Relaxed crystal structures

ZnNiO3 (R-3), relaxed in r2SCAN+U:
{"group": "R-3", "cell": {"a": 4.888, "c": 13.585}, "sites": [["Zn", "6c", 0, 0, 0.3669], ["Ni", "6c", 0, 0, 0.1609], ["O", "18f", 0.3175, 0.0287, 0.2435]]}

Mg2Ni3O8 (P63mc), relaxed in r2SCAN+U:
{"group": "P6_3mc", "cell": {"a": 5.655, "c": 9.126}, "sites": [["Mg", "2b", "1/3", "2/3", 0.94], ["Mg", "2b", "1/3", "2/3", 0.5447], ["Ni", "6c", 0.1648, 0.8352, 0.265], ["O", "2a", 0, 0, 0.3673], ["O", "2b", "1/3", "2/3", 0.1599], ["O", "6c", 0.4814, 0.5186, 0.3808], ["O", "6c", 0.156, 0.844, 0.6601]]}

NiSiO4 (P-3m1), relaxed in r2SCAN+U:
{"group": "P-3m1", "cell": {"a": 5.395, "c": 11.88}, "sites": [["Ni", "1a", 0, 0, 0], ["Ni", "3e", 0.5, 0, 0], ["O", "6i", 0.1667, 0.8333, 0.0822], ["O", "2d", "1/3", "2/3", 0.9177], ["Si", "2d", "1/3", "2/3", 0.3645], ["Si", "2d", "1/3", "2/3", 0.6358], ["O", "2d", "1/3", "2/3", 0.5001], ["O", "6i", 0.4999, 0.5001, 0.3222]]}

BeNiO3 (P63/mmc), relaxed in r2SCAN+U:
{"group": "P6_3/mmc", "cell": {"a": 2.734, "c": 14.2}, "sites": [["Ni", "2a", 0, 0, 0], ["Be", "2c", "1/3", "2/3", 0.25], ["O", "2b", 0, 0, 0.25], ["O", "4f", "1/3", "2/3", 0.068]]}

Zn2NiO4 (Imma), relaxed in r2SCAN+U:
{"group": "Imma", "cell": {"a": 5.761, "b": 5.825, "c": 8.444}, "sites": [["Ni", "4a", 0, 0, 0], ["Zn", "4d", 0.25, 0.25, 0.75], ["Zn", "4e", 0, 0.25, 0.3589], ["O", "8h", 0, 0.9852, 0.2214], ["O", "8i", 0.2221, 0.25, 0.0015]]}

Mg2NiO4 (Imma), relaxed in r2SCAN+U:
{"group": "Imma", "cell": {"a": 5.807, "b": 5.777, "c": 8.366}, "sites": [["Ni", "4a", 0, 0, 0], ["Mg", "4d", 0.25, 0.25, 0.75], ["Mg", "4e", 0, 0.25, 0.3569], ["O", "8h", 0, 0.9849, 0.2229], ["O", "8i", 0.2161, 0.25, -0.0006]]}

Ca2NiO4 (Pbam), relaxed in r2SCAN:
{"group": "Pbam", "cell": {"a": 5.697, "b": 9.193, "c": 3.087}, "sites": [["Ni", "2a", 0, 0, 0], ["Ca", "4h", 0.0846, 0.3163, 0.5], ["O", "4h", 0.2016, 0.0495, 0.5], ["O", "4g", 0.3753, 0.313, 0]]}

Cd2Ni3O8 (C2/m), relaxed in r2SCAN+U:
{"group": "C2/m", "cell": {"a": 10.64, "b": 5.702, "c": 4.853, "beta": 108.38}, "sites": [["Cd", "4i", 0.2786, 0, 0.839], ["Ni", "2a", 0, 0, 0], ["Ni", "4h", 0, 0.2531, 0.5], ["O", "4i", 0.0961, 0, 0.3996], ["O", "4i", 0.3969, 0, 0.5429], ["O", "8j", 0.1011, 0.223, 0.886]]}
